Relaxed surfaces of La2YWN3O3 (P21)

Miller indices refer to the conventional cell with roughly a = 5.8 Å, b = 6.0 Å, c = 8.2 Å, beta = 90.2°. A slab's termination, or an adsorbate's site, needn't be the most stable one. Unless it was free, the lattice is the bulk crystal's, which may come from another functional.

A (100) slab (8 La, 12 N, 12 O, 4 W and 4 Y atoms), relaxed in r2SCAN:
40
Lattice="5.9215 0 0 0 8.2709 0 0 0 26.7444" pbc="T T F"
O 5.104 1.908 8.083
O 4.689 6.347 8.193
O 3.115 4.305 8.587
Y 3.106 2.124 8.94
La 5.625 4.168 8.851
La 0.067 8.186 8.985
N 2.705 8.115 9.216
W 3.013 6.251 9.315
N 1.225 5.807 9.904
N 1.141 2.505 10.309
N 4.265 2.596 10.848
N 3.896 6.027 10.875
N 5.75 0.22 11.441
W 5.883 2.086 11.651
La 2.621 4.137 11.888
Y 0.02 6.228 11.921
La 3.164 0.059 12.074
O 0.227 4.056 12.538
O 1.7 1.747 13.032
O 1.806 6.69 13.155
O 4.767 1.751 13.589
O 4.661 6.694 13.712
O 3.188 4.385 14.207
La 0.203 0.111 14.67
Y 2.981 2.213 14.823
La 5.582 4.304 14.856
W 2.922 6.355 15.093
N 2.789 8.22 15.303
N 0.936 2.414 15.87
N 1.304 5.845 15.897
N 4.102 5.936 16.436
N 4.186 2.634 16.84
W 0.052 2.19 17.429
N 5.665 0.326 17.528
La 3.028 0.255 17.759
Y 0.145 6.317 17.804
La 2.664 4.272 17.894
O 0.154 4.136 18.157
O 1.729 2.093 18.552
O 2.143 6.532 18.662

A (111) slab (12 La, 18 N, 18 O, 6 W and 6 Y atoms), relaxed in r2SCAN with the first 23 atoms held:
60
Lattice="8.2984 0 0 4.0165 9.227 0 0 0 26.6661" pbc="T T F"
La 5.403 5.98 11.409
La 9.408 5.912 11.538
N 5.432 3.013 11.668
O 2.917 1.007 11.855
O 7.601 7.504 12.018
Y 3.156 3.217 12.265
W 7.124 3.25 12.406
N 10.956 8.192 12.667
O 9.319 3.47 12.785
N 3.381 5.444 12.854
La 0.911 0.542 13.009
La 5.081 0.601 13.014
N 6.831 4.837 13.349
N 7.006 2.018 13.786
W 3.245 6.963 13.935
N 5.026 7.471 14.018
Y 7.286 6.964 14.141
O 3.666 2.604 14.38
O 9.462 6.408 14.389
O 7.893 9.014 14.875
La 9.628 4.14 15.128
La 5.335 4.072 15.257
N 1.359 1.174 15.386
O 4.63 5.421 7.855
N 9.638 4.76 7.98
La 5.219 7.94 8.012
O 6.904 3.029 8.326
O 8.069 0.257 8.485
Y 7.47 5.064 8.473
W 2.976 5.109 8.752
N 2.692 0.66 8.909
La 9.122 2.32 9.213
La 5.053 2.196 9.314
N 7.01 7.135 9.282
N 3.082 3.679 9.908
N 2.873 6.56 9.86
W 7.254 8.763 10.254
N 5.041 0.013 10.358
Y 11.289 8.778 10.41
O 7.723 4.553 10.605
O 5.186 8.296 10.836
O 7.928 1.661 11.121
O 11.171 8.399 15.53
O 3.436 5.649 15.815
Y 7.377 1.339 16.057
W 3.09 1.436 16.081
O 5.277 1.888 16.206
N 7.665 3.613 16.425
N 6.794 6.288 16.434
La 9.247 7.947 16.841
La 5.052 7.957 16.821
N 3.067 3.039 17.071
N 3.359 0.25 17.491
W 7.409 4.992 17.579
Y 3.067 5.203 17.939
O 6.54 0.512 18.003
N 9.118 5.615 17.974
O 3.912 7.034 18.368
La 5.007 1.963 18.512
O 5.946 4.317 18.597

A (10-2) slab (16 La, 24 N, 24 O, 8 W and 8 Y atoms), relaxed in r2SCAN:
80
Lattice="5.9215 0 0 0 14.3344 0 0 0 29.8931" pbc="T T F"
N 2.661 8.791 7.987
O 1.61 12.531 8.818
O 4.503 12.808 8.802
Y 2.924 14.236 8.947
O 3.435 5.746 9.143
La 3.181 10.904 9.119
W 2.84 7.588 9.276
N 1.107 1.35 9.442
La 2.574 3.554 9.356
O 0.318 4.001 9.618
N 4.128 1.784 9.749
W 5.783 2.229 10.438
N 1.337 7.672 10.367
N 4.12 8.338 10.374
La 0.105 13.135 10.495
La 5.597 5.998 10.755
Y 0.061 9.528 10.917
O 1.933 10.732 11.213
N 2.809 13.536 11.158
O 4.682 11.247 11.342
O 1.917 3.26 11.692
O 4.79 3.792 11.876
N 5.747 1.154 12.016
La 3.194 1.266 12.384
W 2.896 12.198 12.424
La 2.709 8.451 12.516
Y 3.047 4.86 12.722
N 1.131 6.107 12.839
N 4.349 6.694 12.977
O 0.243 8.879 12.957
N 1.344 12.53 13.391
N 4.102 13.001 13.618
La 0.274 3.342 13.774
O 3.243 10.338 13.771
W 5.891 6.903 14.018
Y 0.007 14.332 14.034
La 5.621 10.83 14.214
O 1.808 1.336 14.421
N 2.696 4.012 14.679
O 4.606 1.707 14.772
O 1.645 7.79 15.121
N 5.657 5.485 15.214
O 4.769 8.161 15.472
La 2.66 13.001 15.679
W 2.931 2.594 15.875
Y 2.968 9.499 15.859
La 3.234 6.155 16.119
O 0.282 13.493 16.122
N 1.141 10.83 16.275
N 4.304 11.301 16.502
O 3.204 0.617 16.936
N 1.388 2.803 16.916
N 4.091 3.39 17.055
Y 0.086 4.636 17.171
La 5.67 1.046 17.377
La 0.233 8.231 17.509
W 5.857 11.633 17.469
N 2.786 8.343 17.877
O 1.829 5.705 18.017
O 4.877 6.237 18.201
O 1.721 12.584 18.551
N 5.77 10.295 18.735
O 4.893 13.099 18.681
Y 3.022 14.303 18.976
La 2.636 3.499 19.138
La 3.066 10.696 19.398
N 1.159 1.159 19.519
N 4.298 1.825 19.526
W 2.822 7.268 19.455
N 1.168 7.713 20.145
O 3.279 5.495 20.275
La 5.535 5.943 20.537
N 4.068 8.146 20.451
W 5.801 1.909 20.617
O 0.474 3.75 20.75
La 0.22 12.927 20.774
Y 5.885 9.596 20.946
O 1.542 11.024 21.091
O 4.571 11.301 21.075
N 5.621 0.706 21.906
